Relaxed structures: P63/mmc La(0001) on P-4m2 InGaSb2(100) [zincblende (110)]

12 cells of La(0001) on 5 of InGaSb2(100), with [1-210] along [02-1]; the film is strained by +0.0% and −2.9% in the plane and +1.9% along its normal. The learned potential PET-MAD placed the film on the substrate, for up to three pairs of terminations. DFT then relaxed up to 6 Å on each side of the interface, with the rest of the substrate held and the rest of the film rigid, and the same atoms of each slab alone.

The interface (Ga25In25La48Sb50), relaxed in r2SCAN+rVV10:
148
Lattice="-8.8893 6.3882 0 -4.4447 -12.7764 0 0 0 44.8" pbc="T T F"
Sb -6.674 -8.316 6.842
Sb -11.119 -1.928 6.842
Sb -6.674 -1.928 6.842
Sb -2.229 -1.928 6.842
Sb -6.674 4.46 6.842
In -8.896 -6.838 7.593
In -4.452 -6.838 7.593
In -8.896 -0.45 7.593
In -4.452 -0.45 7.593
In -8.896 5.939 7.593
Ga -6.662 -9.53 9.224
Ga -11.106 -3.142 9.224
Ga -6.662 -3.142 9.224
Ga -2.217 -3.142 9.224
Ga -6.662 3.246 9.224
Sb -4.441 -11.024 9.284
Sb -8.886 -4.636 9.284
Sb -4.441 -4.636 9.284
Sb -8.886 1.752 9.284
Sb -4.441 1.752 9.284
Sb -6.667 -8.096 11.502
In -8.889 -6.388 11.502
In -4.445 -6.388 11.502
Sb -11.112 -1.707 11.502
Sb -6.667 -1.707 11.502
Sb -2.222 -1.707 11.502
In -8.889 0 11.502
In -4.445 0 11.502
In 0 0 11.502
Sb -6.667 4.681 11.502
Sb -4.445 -11.069 13.724
Ga -6.667 -9.582 13.724
Sb -8.889 -4.681 13.724
Sb -4.445 -4.681 13.724
Ga -11.112 -3.194 13.724
Ga -6.667 -3.194 13.724
Ga -2.222 -3.194 13.724
Sb -8.889 1.708 13.724
Sb -4.445 1.708 13.724
Ga -6.667 3.194 13.724
Sb -6.667 -8.096 15.946
In -8.889 -6.388 15.946
In -4.445 -6.388 15.946
Sb -11.112 -1.707 15.946
Sb -6.667 -1.707 15.946
Sb -2.222 -1.707 15.946
In -8.889 0 15.946
In -4.445 0 15.946
In 0 0 15.946
Sb -6.667 4.681 15.946
Sb -4.445 -11.069 18.169
Ga -6.667 -9.582 18.169
Sb -8.889 -4.681 18.169
Sb -4.445 -4.681 18.169
Ga -11.112 -3.194 18.169
Ga -6.667 -3.194 18.169
Ga -2.222 -3.194 18.169
Sb -8.889 1.708 18.169
Sb -4.445 1.708 18.169
Ga -6.667 3.194 18.169
Sb -6.667 -8.096 20.391
In -8.889 -6.388 20.391
In -4.445 -6.388 20.391
Sb -11.112 -1.707 20.391
Sb -6.667 -1.707 20.391
Sb -2.222 -1.707 20.391
In -8.889 0 20.391
In -4.445 0 20.391
In 0 0 20.391
Sb -6.667 4.681 20.391
Sb -8.91 -4.57 22.525
Sb -4.455 -11.087 22.619
Ga -6.695 -9.674 22.562
Sb -4.416 -4.626 22.576
Ga -11.153 -3.153 22.637
Ga -2.18 -3.21 22.583
Ga -6.667 -3.14 22.646
Ga -6.656 3.164 22.58
Sb -4.48 1.618 22.715
Sb -8.858 1.671 22.651
In -8.889 -6.433 24.533
Sb -6.597 -8.004 24.61
In -4.302 -6.418 24.702
Sb -6.72 4.748 24.73
Sb -2.318 -1.807 24.869
In -8.806 -0.062 24.877
In -0.11 -0.005 24.853
Sb -6.632 -1.924 25.042
Sb -10.995 -1.842 24.978
In -4.625 0.112 25.159
Sb -4.942 -10.735 26.831
Sb -8.52 1.804 27.132
Sb -8.47 -5.747 27.239
Sb -4.07 -5.077 27.181
Ga -2.039 -3.198 27.248
Ga -9.851 -3.113 27.243
Sb -4.294 2.596 27.157
Ga -6.739 -8.303 27.262
Ga -6.724 -3.615 27.332
Ga -6.73 3.929 27.255
La -2.596 -0.168 27.663
La -3.501 -8.291 28.207
La -11.607 -5.804 28.453
La -7.769 -0.967 28.469
La -4.503 -2.696 29.417
La -6.009 -6.258 29.524
La -9.298 -7.797 29.608
La -10.692 0.834 29.594
La -6.016 1.419 29.558
La -8.967 4.068 29.572
La -6.566 -10.337 29.669
La -8.729 -3.804 29.834
La -11.25 -4.208 32.223
La -4.251 -0.749 32.152
La -5.004 -8.426 32.349
La -7.54 -2.267 32.311
La -10.627 -0.697 32.34
La -7.613 1.296 32.32
La -1.596 -3.082 32.407
La -0.929 0.456 32.367
La -8.115 -6.312 32.505
La -4.75 -4.68 32.466
La -4.103 2.796 32.488
La -6.979 4.92 32.546
La -6.343 -10.115 35.412
La -3.009 -8.518 35.412
La -9.306 -7.985 35.412
La -5.972 -6.388 35.412
La -12.269 -5.856 35.412
La -2.639 -4.791 35.412
La -8.936 -4.259 35.412
La -5.602 -2.662 35.412
La -2.269 -1.065 35.412
La -8.565 -0.532 35.412
La -5.232 1.065 35.412
La -8.195 3.194 35.412
La -4.288 -10.309 38.209
La -7.252 -8.18 38.209
La -3.918 -6.583 38.209
La -10.215 -6.05 38.209
La -6.881 -4.453 38.209
La -3.548 -2.856 38.209
La -9.844 -2.324 38.209
La -6.511 -0.727 38.209
La -3.177 0.87 38.209
La -9.474 1.403 38.209
La -6.141 3 38.209
La -9.104 5.129 38.209

The strained slab of P63/mmc La(0001) alone (La48), relaxed in r2SCAN+rVV10:
48
Lattice="-8.8893 6.3882 0 -4.4447 -12.7764 0 0 0 22.4" pbc="T T F"
La -5.422 -10.229 6.926
La -8.381 -8.078 6.925
La -5.056 -6.487 6.9
La -11.354 -5.969 6.911
La -1.725 -4.892 6.927
La -8.025 -4.36 6.927
La -4.679 -2.763 6.912
La -10.978 -2.225 6.893
La -1.346 -1.163 6.912
La -7.639 -0.637 6.929
La -4.324 0.973 6.902
La -7.279 3.092 6.899
La -4.264 -8.513 9.715
La -10.548 -7.988 9.732
La -7.235 -6.372 9.738
La -3.876 -4.791 9.745
La -10.179 -4.251 9.741
La -6.846 -2.651 9.743
La -3.52 -1.056 9.726
La -9.814 -0.523 9.749
La -6.48 1.071 9.738
La -9.454 3.21 9.733
La -4.623 -12.242 9.752
La -7.587 -10.107 9.751
La -5.354 -10.283 12.797
La -8.317 -8.154 12.797
La -4.983 -6.557 12.797
La -11.28 -6.024 12.797
La -7.946 -4.428 12.797
La -4.613 -2.83 12.797
La -10.909 -2.298 12.797
La -1.28 -1.233 12.797
La -7.576 -0.701 12.797
La -4.243 0.896 12.797
La -10.539 1.428 12.797
La -7.206 3.025 12.797
La -6.263 -8.349 15.594
La -2.929 -6.752 15.594
La -9.226 -6.219 15.594
La -5.892 -4.622 15.594
La -12.189 -4.09 15.594
La -2.559 -3.025 15.594
La -8.855 -2.493 15.594
La -5.522 -0.896 15.594
La -2.188 0.701 15.594
La -8.485 1.234 15.594
La -5.151 2.831 15.594
La -8.115 4.96 15.594
